Relaxed structures: P63/mmc Dy(10-10) on P6/mmm MgB2(10-11)

8 cells of Dy(10-10) on 12 of MgB2(10-11), with [1-211] along [1-210]; the film is strained by +0.9% and −0.6% in the plane and −0.1% along its normal. The learned potential PET-MAD placed the film on the substrate, for up to three pairs of terminations. DFT then relaxed up to 6 Å on each side of the interface, with the rest of the substrate held and the rest of the film rigid, and the same atoms of each slab alone.

The interface (B144Dy64Mg72), relaxed in r2SCAN+rVV10:
280
Lattice="-12.27 0 0 1.5338 -13.1615 0 0 0 38.4" pbc="T T F"
B -10.735 -10.354 7.616
B -7.668 -10.354 7.616
B -4.6 -10.354 7.616
B -1.532 -10.354 7.616
B -9.201 -5.967 7.616
B -6.134 -5.967 7.616
B -3.066 -5.967 7.616
B 0.001 -5.967 7.616
B -10.735 -1.579 7.616
B -7.668 -1.579 7.616
B -4.6 -1.579 7.616
B -1.533 -1.579 7.616
Mg -9.207 -12.342 7.746
Mg -6.139 -12.342 7.746
Mg -3.072 -12.342 7.746
Mg -0.004 -12.342 7.746
Mg -10.74 -7.955 7.746
Mg -7.673 -7.955 7.746
Mg -4.605 -7.955 7.746
Mg -1.538 -7.955 7.746
Mg -9.207 -3.567 7.746
Mg -6.139 -3.567 7.746
Mg -3.072 -3.567 7.746
Mg -0.004 -3.567 7.746
B -9.202 -9.904 7.957
B -6.135 -9.904 7.957
B -3.067 -9.904 7.957
B 0 -9.904 7.957
B -10.736 -5.517 7.957
B -7.668 -5.517 7.957
B -4.601 -5.517 7.957
B -1.533 -5.517 7.957
B -9.202 -1.13 7.957
B -6.135 -1.13 7.957
B -3.067 -1.13 7.957
B 0 -1.13 7.957
B -9.202 -8.826 9.53
B -6.135 -8.826 9.53
B -3.067 -8.826 9.53
B 0 -8.826 9.53
B -10.736 -4.439 9.53
B -7.668 -4.439 9.53
B -4.601 -4.439 9.53
B -1.533 -4.439 9.53
B -9.202 -0.052 9.53
B -6.135 -0.052 9.53
B -3.067 -0.052 9.53
B 0 -0.052 9.53
Mg -10.738 -10.802 9.969
Mg -7.671 -10.802 9.969
Mg -4.603 -10.802 9.969
Mg -1.536 -10.802 9.969
Mg -9.204 -6.415 9.969
Mg -6.137 -6.415 9.969
Mg -3.069 -6.415 9.969
Mg -0.002 -6.415 9.969
Mg -10.738 -2.028 9.969
Mg -7.671 -2.028 9.969
Mg -4.603 -2.028 9.969
Mg -1.536 -2.028 9.969
B -9.203 -12.743 10.211
B -6.135 -12.743 10.211
B -3.068 -12.743 10.211
B 0 -12.743 10.211
B -10.736 -8.356 10.211
B -7.669 -8.356 10.211
B -4.601 -8.356 10.211
B -1.534 -8.356 10.211
B -9.203 -3.969 10.211
B -6.135 -3.969 10.211
B -3.068 -3.969 10.211
B 0 -3.969 10.211
B -9.202 -11.68 11.641
B -6.135 -11.68 11.641
B -3.067 -11.68 11.641
B 0 -11.68 11.641
B -10.736 -7.293 11.641
B -7.668 -7.293 11.641
B -4.601 -7.293 11.641
B -1.533 -7.293 11.641
B -9.202 -2.906 11.641
B -6.135 -2.906 11.641
B -3.067 -2.906 11.641
B 0 -2.906 11.641
Mg -9.204 -9.208 12.007
Mg -6.137 -9.208 12.007
Mg -3.07 -9.208 12.007
Mg -0.002 -9.208 12.007
Mg -10.738 -4.821 12.007
Mg -7.671 -4.821 12.007
Mg -4.603 -4.821 12.007
Mg -1.536 -4.821 12.007
Mg -9.205 -0.434 12.007
Mg -6.137 -0.434 12.007
Mg -3.07 -0.434 12.007
Mg -0.002 -0.434 12.007
B -10.736 -11.138 12.335
B -7.669 -11.138 12.335
B -4.601 -11.138 12.335
B -1.534 -11.138 12.335
B -9.203 -6.751 12.335
B -6.135 -6.751 12.335
B -3.068 -6.751 12.335
B 0 -6.751 12.335
B -10.736 -2.364 12.335
B -7.669 -2.364 12.335
B -4.601 -2.364 12.335
B -1.534 -2.364 12.335
B -10.736 -10.066 13.744
B -7.669 -10.066 13.744
B -4.601 -10.066 13.744
B -1.534 -10.066 13.744
B -9.203 -5.679 13.744
B -6.135 -5.679 13.744
B -3.067 -5.679 13.744
B 0 -5.679 13.744
B -10.736 -1.292 13.744
B -7.669 -1.292 13.744
B -4.601 -1.292 13.744
B -1.534 -1.292 13.744
Mg -9.188 -12 14.109
Mg -6.13 -12.007 14.101
Mg -3.067 -11.99 14.094
Mg 0.016 -11.989 14.09
Mg -10.746 -7.608 14.1
Mg -7.679 -7.609 14.095
Mg -4.608 -7.606 14.099
Mg -1.539 -7.607 14.102
Mg -9.208 -3.223 14.111
Mg -6.143 -3.215 14.11
Mg -3.067 -3.214 14.099
Mg 0.002 -3.217 14.116
B -3.063 -0.752 14.445
B -9.205 -9.544 14.453
B -6.139 -9.54 14.46
B -3.076 -9.537 14.458
B -0.008 -9.538 14.451
B -10.75 -5.146 14.46
B -7.674 -5.146 14.452
B -4.605 -5.135 14.454
B -1.537 -5.142 14.464
B -9.201 -0.777 14.464
B -6.13 -0.773 14.456
B 0.015 -0.764 14.463
B -1.501 -12.821 15.825
B -7.637 -12.877 15.896
B -4.57 -12.868 15.878
B -10.697 -12.84 15.889
B -9.226 -8.464 15.854
B -6.157 -8.467 15.875
B -3.091 -8.458 15.865
B -0.023 -8.478 15.871
B -10.748 -4.075 15.9
B -7.681 -4.07 15.887
B -4.606 -4.04 15.89
B -1.539 -4.046 15.921
Mg -10.722 -10.387 16.19
Mg -7.64 -10.415 16.192
Mg -4.6 -10.403 16.2
Mg -1.526 -10.397 16.19
Mg -9.232 -6.019 16.192
Mg -6.162 -6.011 16.166
Mg -3.082 -6 16.181
Mg -0.03 -6.026 16.215
Mg -7.675 -1.648 16.25
Mg -4.595 -1.629 16.205
Mg -1.505 -1.63 16.204
Mg -10.724 -1.642 16.252
B 0.06 -12.286 16.533
B -7.697 -7.944 16.54
B -6.102 -12.37 16.555
B -9.154 -12.333 16.59
B -3.046 -12.322 16.556
B -10.773 -7.948 16.554
B -4.641 -7.929 16.552
B -1.565 -7.938 16.562
B -9.215 -3.576 16.587
B -6.151 -3.535 16.599
B -3.07 -3.534 16.575
B -0.016 -3.55 16.623
Mg -1.422 -13.124 18.035
B -6.05 -11.312 17.988
B 0.071 -11.249 18.042
B -10.804 -6.91 18.015
B -7.731 -6.886 17.982
B -1.59 -6.876 18.014
B -4.66 -6.818 17.996
B -3.004 -11.258 18.121
B -9.13 -11.208 18.05
B -9.224 -2.566 18.088
Mg -3.159 -8.732 18.248
Mg -4.6 -4.325 18.232
B -6.157 -2.501 18.152
B -0.014 -2.473 18.2
B -3.077 -2.415 18.168
Mg -9.193 -8.774 18.252
Mg -0.085 -8.838 18.291
Mg -10.81 -4.511 18.251
Mg -7.604 -4.464 18.28
Mg -9.205 -0.111 18.336
Mg -6.009 -0.09 18.284
Mg -10.689 -13.094 18.352
Mg -6.147 -8.861 18.361
Mg -1.53 -4.442 18.361
B -6.218 -6.481 18.611
B -3.141 -6.337 18.607
B -7.543 -10.895 18.657
B -4.556 -10.812 18.67
B -10.646 -10.723 18.665
B -9.292 -6.417 18.656
B -1.462 -10.899 18.781
B -0.054 -6.503 18.776
B -10.714 -2.129 18.829
B -7.73 -2.114 18.819
B -4.602 -2.043 18.827
B -1.575 -2.01 18.791
Dy -5.818 -11.932 20.556
Dy -1.815 -7.065 20.599
Dy -7.843 -6.761 20.598
Dy -4.829 -6.155 20.552
Dy -9.258 -3.633 20.625
Dy 0.182 -11.058 20.738
Dy -8.934 -10.801 20.692
Dy -10.787 -7.515 20.669
Dy -3.29 -0.62 20.678
Dy -2.97 -10.462 20.772
Dy -0.039 -1.698 20.799
Dy -6.165 -2.374 20.858
Dy -2.967 -3.615 21.07
Dy 0.174 -4.844 21.51
Dy -9.362 -0.839 21.514
Dy -5.857 -9.023 21.613
Dy -3.515 -12.962 23.367
Dy -7.303 -4.712 23.383
Dy -0.737 -8.17 23.467
Dy -9.793 -9.468 23.599
Dy -4.069 -6.386 23.602
Dy -1.711 -1.578 23.609
Dy -6.691 -11.348 23.704
Dy -10.657 -2.986 23.735
Dy -10.298 -6.262 24.344
Dy -9.586 -12.882 24.36
Dy -0.554 -11.393 24.41
Dy -3.763 -9.649 24.395
Dy -4.546 -3.067 24.378
Dy -7.784 -1.452 24.433
Dy -1.314 -4.81 24.455
Dy -6.951 -7.926 24.557
Dy -5.001 -12.13 26.563
Dy -8.261 -10.485 26.563
Dy 0.75 -8.84 26.563
Dy -2.509 -7.194 26.563
Dy -5.768 -5.549 26.563
Dy -9.028 -3.904 26.563
Dy -0.017 -2.259 26.563
Dy -3.276 -0.614 26.563
Dy 1.131 -12.128 27.634
Dy -2.129 -10.483 27.634
Dy -5.388 -8.837 27.634
Dy -8.647 -7.192 27.634
Dy 0.364 -5.547 27.634
Dy -2.896 -3.902 27.634
Dy -6.155 -2.257 27.634
Dy -9.414 -0.612 27.634
Dy -3.375 -12.947 29.617
Dy -6.635 -11.302 29.617
Dy -9.894 -9.657 29.617
Dy -0.883 -8.011 29.617
Dy -4.142 -6.366 29.617
Dy -7.401 -4.721 29.617
Dy -10.661 -3.076 29.617
Dy -1.65 -1.431 29.617
Dy -9.507 -12.942 30.712
Dy -0.496 -11.297 30.712
Dy -3.756 -9.652 30.712
Dy -7.015 -8.006 30.712
Dy -10.274 -6.361 30.712
Dy -1.263 -4.716 30.712
Dy -4.522 -3.071 30.712
Dy -7.782 -1.425 30.712

The strained slab of P63/mmc Dy(10-10) alone (Dy64), relaxed in r2SCAN+rVV10:
64
Lattice="-12.27 0 0 1.5338 -13.1615 0 0 0 24" pbc="T T F"
Dy -4.981 -12.13 6.882
Dy -8.241 -10.485 6.882
Dy 0.77 -8.84 6.882
Dy -2.489 -7.195 6.882
Dy -5.748 -5.55 6.882
Dy -9.008 -3.904 6.882
Dy 0.003 -2.259 6.882
Dy -3.256 -0.614 6.882
Dy 1.153 -12.13 7.96
Dy -2.106 -10.485 7.96
Dy -5.365 -8.84 7.96
Dy -8.624 -7.195 7.96
Dy 0.387 -5.55 7.96
Dy -2.873 -3.905 7.96
Dy -6.132 -2.259 7.96
Dy -9.391 -0.614 7.96
Dy -3.352 -12.953 9.874
Dy -6.611 -11.308 9.874
Dy -9.87 -9.663 9.874
Dy -0.86 -8.018 9.874
Dy -4.119 -6.373 9.874
Dy -7.378 -4.728 9.874
Dy -10.637 -3.082 9.874
Dy -1.626 -1.437 9.874
Dy -9.488 -12.953 10.932
Dy -0.477 -11.308 10.932
Dy -3.736 -9.663 10.932
Dy -6.995 -8.018 10.932
Dy -10.255 -6.373 10.932
Dy -1.244 -4.727 10.932
Dy -4.503 -3.082 10.932
Dy -7.762 -1.437 10.932
Dy -4.98 -12.133 13.08
Dy -8.239 -10.487 13.08
Dy 0.771 -8.842 13.08
Dy -2.488 -7.197 13.08
Dy -5.747 -5.552 13.08
Dy -9.006 -3.907 13.08
Dy 0.004 -2.261 13.08
Dy -3.255 -0.616 13.08
Dy 1.152 -12.13 14.15
Dy -2.108 -10.485 14.15
Dy -5.367 -8.84 14.15
Dy -8.626 -7.195 14.15
Dy 0.385 -5.55 14.15
Dy -2.875 -3.904 14.15
Dy -6.134 -2.259 14.15
Dy -9.393 -0.614 14.15
Dy -3.354 -12.95 16.134
Dy -6.613 -11.304 16.134
Dy -9.873 -9.659 16.134
Dy -0.862 -8.014 16.134
Dy -4.121 -6.369 16.134
Dy -7.38 -4.724 16.134
Dy -10.639 -3.078 16.134
Dy -1.629 -1.433 16.134
Dy -9.486 -12.944 17.229
Dy -0.475 -11.299 17.229
Dy -3.734 -9.654 17.229
Dy -6.994 -8.009 17.229
Dy -10.253 -6.364 17.229
Dy -1.242 -4.718 17.229
Dy -4.501 -3.073 17.229
Dy -7.761 -1.428 17.229
